Relaxed crystal structures

NaZn4Sb3 (R-3m), relaxed in r2SCAN+rVV10:
{"group": "R-3m", "cell": {"a": 4.397, "c": 34.51}, "sites": [["Na", "3b", 0, 0, 0.5], ["Zn", "6c", 0, 0, 0.0883], ["Zn", "6c", 0, 0, 0.3006], ["Sb", "3a", 0, 0, 0], ["Sb", "6c", 0, 0, 0.2246]]}

Ca2AuSb (Fm-3m), no spin, relaxed in r2SCAN+rVV10:
{"group": "Fm-3m", "cell": {"a": 7.446}, "sites": [["Ca", "8c", 0.25, 0.25, 0.25], ["Au", "4a", 0, 0, 0], ["Sb", "4b", 0.5, 0.5, 0.5]]}

NaMg2Zn2Sb3 (R-3m), relaxed in r2SCAN+rVV10:
{"group": "R-3m", "cell": {"a": 4.476, "c": 36.226}, "sites": [["Na", "3b", 0, 0, 0.5], ["Zn", "6c", 0, 0, 0.096], ["Mg", "6c", 0, 0, 0.2994], ["Sb", "3a", 0, 0, 0], ["Sb", "6c", 0, 0, 0.2227]]}

NaMg4Sb3 (R-3m), no spin, relaxed in r2SCAN+rVV10:
{"group": "R-3m", "cell": {"a": 4.693, "c": 35.071}, "sites": [["Na", "3b", 0, 0, 0.5], ["Mg", "6c", 0, 0, 0.0928], ["Mg", "6c", 0, 0, 0.2997], ["Sb", "3a", 0, 0, 0], ["Sb", "6c", 0, 0, 0.2213]]}

NaBaAu3Sb2 (R-3m), relaxed in r2SCAN+rVV10:
{"group": "R-3m", "cell": {"a": 6.07, "c": 18.602}, "sites": [["Ba", "3a", 0, 0, 0], ["Na", "3b", 0, 0, 0.5], ["Au", "9d", 0.5, 0, 0.5], ["Sb", "6c", 0, 0, 0.2759]]}

KBaAu3Sb2 (R-3m), relaxed in r2SCAN+rVV10:
{"group": "R-3m", "cell": {"a": 6.549, "c": 16.981}, "sites": [["Ba", "3a", 0, 0, 0], ["K", "3b", 0, 0, 0.5], ["Au", "9d", 0.5, 0, 0.5], ["Sb", "6c", 0, 0, 0.278]]}

KBaAu3Sb2 (R-3m), no spin, relaxed in r2SCAN+rVV10:
{"group": "R-3m", "cell": {"a": 6.721, "c": 16.401}, "sites": [["K", "3a", 0, 0, 0], ["Ba", "3b", 0, 0, 0.5], ["Au", "9d", 0.5, 0, 0.5], ["Sb", "6c", 0, 0, 0.2778]]}

CsBaAu3Sb2 (R-3m), relaxed in r2SCAN+rVV10:
{"group": "R-3m", "cell": {"a": 6.912, "c": 16.713}, "sites": [["Ba", "3a", 0, 0, 0], ["Cs", "3b", 0, 0, 0.5], ["Au", "9d", 0.5, 0, 0.5], ["Sb", "6c", 0, 0, 0.2725]]}

CsK4CuSb2 (R-3m), no spin, relaxed in r2SCAN+rVV10:
{"group": "R-3m", "cell": {"a": 5.956, "c": 28.379}, "sites": [["Cu", "3a", 0, 0, 0], ["Sb", "6c", 0, 0, 0.0869], ["K", "6c", 0, 0, 0.3626], ["K", "6c", 0, 0, 0.2179], ["Cs", "3b", 0, 0, 0.5]]}
